Relaxed structures: I4/mmm In(001) on P63/mmc PdTe(10-11)

10 cells of In(001) on 4 of PdTe(10-11), with [110] along [01-1-1]; the film is strained by +4.8% and −1.7% in the plane and −3.1% along its normal. The learned potential PET-MAD placed the film on the substrate, for up to three pairs of terminations. DFT then relaxed up to 6 Å on each side of the interface, with the rest of the substrate held and the rest of the film rigid, and the same atoms of each slab alone.

The interface (In50Pd32Te32), relaxed in r2SCAN+rVV10:
114
Lattice="-6.2551 6.7549 0 -10.4252 -6.7549 0 0 0 34.56" pbc="T T F"
Te -8.345 -4.866 6.502
Te -10.43 1.889 6.502
Te -6.26 1.889 6.502
Te -2.09 1.889 6.502
Pd -10.427 -3.123 6.973
Pd -6.257 -3.123 6.973
Te -12.514 -1.44 7.003
Te -8.344 -1.44 7.003
Te -4.174 -1.44 7.003
Pd -8.342 3.632 6.973
Pd -4.172 3.632 6.973
Te -6.259 5.315 7.003
Pd -10.431 -5.692 8.243
Pd -12.516 1.063 8.243
Pd -8.346 1.063 8.243
Pd -4.176 1.063 8.243
Te -10.424 -3.287 9.666
Te -6.254 -3.287 9.666
Te -8.339 3.468 9.666
Te -4.169 3.468 9.666
Pd -12.512 -1.432 9.764
Pd -8.341 -1.432 9.764
Pd -4.171 -1.432 9.764
Pd -6.256 5.323 9.764
Te -14.598 0.447 10.007
Te -10.428 0.447 10.007
Te -6.258 0.447 10.007
Te -2.087 0.447 10.007
Pd -12.51 -3.862 11.333
Pd -8.34 -3.862 11.333
Pd -10.425 2.893 11.333
Pd -6.255 2.893 11.333
Te -12.501 -1.374 12.617
Te -8.343 -1.349 12.593
Te -4.153 -1.325 12.565
Te -6.301 5.415 12.578
Pd -14.584 0.439 12.782
Pd -6.281 0.465 12.794
Pd -10.404 0.45 12.942
Pd -2.093 0.466 12.867
Te -12.475 2.31 13.044
Te -10.438 -4.444 13.075
Te -4.155 2.343 13.094
Te -8.37 2.365 13.101
Pd -10.415 -2.071 14.437
Pd -14.635 -2.005 14.395
Pd -6.167 -1.969 14.357
Pd -8.399 4.823 14.436
Te -14.591 0.507 15.498
Te -6.159 0.619 15.503
Te -10.368 0.368 15.758
Te -2.117 0.529 15.802
Pd -12.403 2.292 15.84
Pd -8.339 2.314 15.932
Te -8.284 -2.719 16.135
Pd -4.154 2.361 16.12
Pd -10.383 -4.515 16.152
Te -4.165 -2.66 16.276
Te -12.471 -2.625 16.327
Te -6.242 4.231 16.268
Pd -8.02 -0.277 17.206
Pd -12.711 -0.051 17.373
Pd -0.364 -0.02 17.928
Pd -3.228 0.493 18.35
In -8.595 -4.926 18.506
In -5.605 -0.855 18.469
In -11.677 2.2 18.628
In -14.765 -1.311 18.744
In -8.321 1.905 18.741
In -11.776 -4.323 18.783
In -5.058 2.418 18.772
In -8.307 4.877 18.865
In -8.641 -1.688 19.356
In -11.632 -1.082 19.554
In -0.14 0.104 20.821
In -6.798 -3.218 21.095
In -3.39 0.394 21.079
In -13.697 -3.019 21.185
In -6.707 0.282 21.225
In -9.902 0.67 21.244
In -6.58 3.616 21.238
In -9.965 3.826 21.168
In -13.633 0.398 21.34
In -10.361 -3.327 21.356
In -12.12 -4.753 23.543
In -8.784 -4.753 23.543
In -15.248 -1.375 23.543
In -11.912 -1.375 23.543
In -8.575 -1.375 23.543
In -5.239 -1.375 23.543
In -11.703 2.002 23.543
In -8.367 2.002 23.543
In -5.031 2.002 23.543
In -8.159 5.38 23.543
In -10.556 -6.449 25.828
In -13.684 -3.071 25.828
In -10.348 -3.071 25.828
In -7.011 -3.071 25.828
In -13.475 0.306 25.828
In -10.139 0.306 25.828
In -6.803 0.306 25.828
In -3.467 0.306 25.828
In -9.931 3.684 25.828
In -6.595 3.684 25.828
In -12.119 -4.756 28.143
In -8.783 -4.756 28.143
In -15.247 -1.378 28.143
In -11.911 -1.378 28.143
In -8.575 -1.378 28.143
In -5.239 -1.378 28.143
In -11.702 1.999 28.143
In -8.366 1.999 28.143
In -5.03 1.999 28.143
In -8.158 5.377 28.143

The strained slab of I4/mmm In(001) alone (In50), relaxed in r2SCAN+rVV10:
50
Lattice="-6.2551 6.7549 0 -10.4252 -6.7549 0 0 0 22.4" pbc="T T F"
In -12.057 -4.773 6.6
In -8.721 -4.773 6.6
In -15.184 -1.395 6.6
In -11.848 -1.395 6.6
In -8.512 -1.395 6.6
In -5.176 -1.395 6.6
In -11.64 1.982 6.6
In -8.304 1.982 6.6
In -4.968 1.982 6.6
In -8.095 5.36 6.6
In -10.493 -6.464 8.915
In -13.62 -3.086 8.915
In -10.284 -3.086 8.915
In -6.948 -3.086 8.915
In -13.412 0.291 8.915
In -10.076 0.291 8.915
In -6.74 0.291 8.915
In -3.404 0.291 8.915
In -9.867 3.669 8.915
In -6.531 3.669 8.915
In -12.056 -4.772 11.199
In -8.72 -4.772 11.199
In -15.184 -1.395 11.199
In -11.848 -1.395 11.199
In -8.511 -1.395 11.199
In -5.175 -1.395 11.199
In -11.639 1.983 11.199
In -8.303 1.983 11.199
In -4.967 1.983 11.199
In -8.094 5.36 11.199
In -10.492 -6.468 13.485
In -13.62 -3.091 13.485
In -10.284 -3.091 13.485
In -6.947 -3.091 13.485
In -13.411 0.287 13.485
In -10.075 0.287 13.485
In -6.739 0.287 13.485
In -3.403 0.287 13.485
In -9.867 3.664 13.485
In -6.53 3.664 13.485
In -12.055 -4.775 15.8
In -8.719 -4.775 15.8
In -15.183 -1.398 15.8
In -11.846 -1.398 15.8
In -8.511 -1.398 15.8
In -5.174 -1.398 15.8
In -11.638 1.979 15.8
In -8.302 1.979 15.8
In -4.966 1.979 15.8
In -8.094 5.357 15.8

The interface (In50Pd32Te32), relaxed in r2SCAN+rVV10:
114
Lattice="-6.2551 6.7549 0 -10.4252 -6.7549 0 0 0 35.84" pbc="T T F"
Pd -14.601 -0.755 6.973
Pd -10.431 -0.755 6.973
Pd -6.261 -0.755 6.973
Pd -2.091 -0.755 6.973
Te -8.34 -5.007 7.627
Te -10.425 1.748 7.627
Te -6.255 1.748 7.627
Te -2.085 1.748 7.627
Pd -10.424 -3.326 8.055
Pd -6.254 -3.326 8.055
Pd -8.339 3.429 8.055
Pd -4.169 3.429 8.055
Te -12.514 -1.555 8.273
Te -8.344 -1.555 8.273
Te -4.173 -1.556 8.273
Te -6.258 5.199 8.273
Pd -10.433 -5.735 9.49
Pd -12.518 1.02 9.49
Pd -8.348 1.02 9.49
Pd -4.177 1.02 9.49
Te -10.425 -3.3 10.878
Te -6.255 -3.3 10.878
Te -8.34 3.455 10.878
Te -4.17 3.455 10.878
Pd -12.512 -1.413 11.058
Pd -8.342 -1.413 11.058
Pd -4.172 -1.413 11.058
Pd -6.257 5.342 11.058
Te -14.598 0.413 11.303
Te -10.428 0.413 11.303
Te -6.258 0.413 11.303
Te -2.088 0.413 11.303
Pd -12.51 -3.862 12.571
Pd -8.34 -3.862 12.571
Pd -10.425 2.893 12.571
Pd -6.255 2.893 12.571
Te -8.343 -1.372 13.846
Te -4.155 -1.366 13.838
Te -6.254 5.389 13.839
Te -12.518 -1.375 13.858
Pd -14.588 0.44 14.116
Pd -10.418 0.428 14.126
Pd -6.24 0.433 14.112
Pd -2.069 0.444 14.117
Te -10.416 -4.425 14.323
Te -12.503 2.314 14.297
Te -8.329 2.31 14.312
Te -4.158 2.327 14.303
Pd -14.613 -1.999 15.672
Pd -10.417 -2.021 15.718
Pd -6.193 -2.005 15.665
Pd -8.31 4.747 15.661
Te -10.376 0.439 16.929
Te -6.194 0.44 16.912
Te -14.545 0.451 16.943
Te -2.044 0.454 16.927
Pd -12.447 2.211 17.135
Pd -8.282 2.194 17.137
Pd -4.144 2.219 17.121
Pd -10.382 -4.558 17.322
Te -8.286 -2.699 17.393
Te -10.381 4.004 17.44
Te -12.47 -2.725 17.468
Te -6.227 4.022 17.489
In -14.917 -1.043 19.692
In -1.79 -1.046 19.681
In -11.501 -0.862 19.713
In -5.169 -0.887 19.681
In -8.76 -4.569 19.81
In -8.338 -0.966 19.838
In -8.253 2.235 19.82
In -11.827 2.289 19.808
In -4.602 2.261 19.808
In -11.811 -4.578 19.851
In -6.389 3.926 21.905
In -9.858 4.011 21.904
In -10.409 -6.344 22.048
In -13.383 -2.75 21.978
In -10.136 -2.718 22.004
In -6.881 -2.718 22.024
In -13.335 0.546 22.054
In -3.283 0.518 22.083
In -9.98 0.698 22.09
In -6.584 0.665 22.089
In -11.935 -4.47 24.352
In -8.599 -4.47 24.352
In -15.062 -1.092 24.352
In -11.726 -1.092 24.352
In -8.39 -1.092 24.352
In -5.054 -1.092 24.352
In -1.718 -1.092 24.352
In -11.518 2.285 24.352
In -8.182 2.285 24.352
In -4.846 2.285 24.352
In -10.371 -6.166 26.637
In -13.498 -2.788 26.637
In -10.162 -2.788 26.637
In -6.826 -2.788 26.637
In -13.29 0.589 26.637
In -9.954 0.589 26.637
In -6.618 0.589 26.637
In -3.281 0.589 26.637
In -9.745 3.967 26.637
In -6.409 3.967 26.637
In -11.934 -4.473 28.953
In -8.598 -4.473 28.953
In -15.061 -1.095 28.953
In -11.725 -1.095 28.953
In -8.389 -1.095 28.953
In -5.053 -1.095 28.953
In -1.717 -1.095 28.953
In -11.517 2.282 28.953
In -8.181 2.282 28.953
In -4.845 2.282 28.953
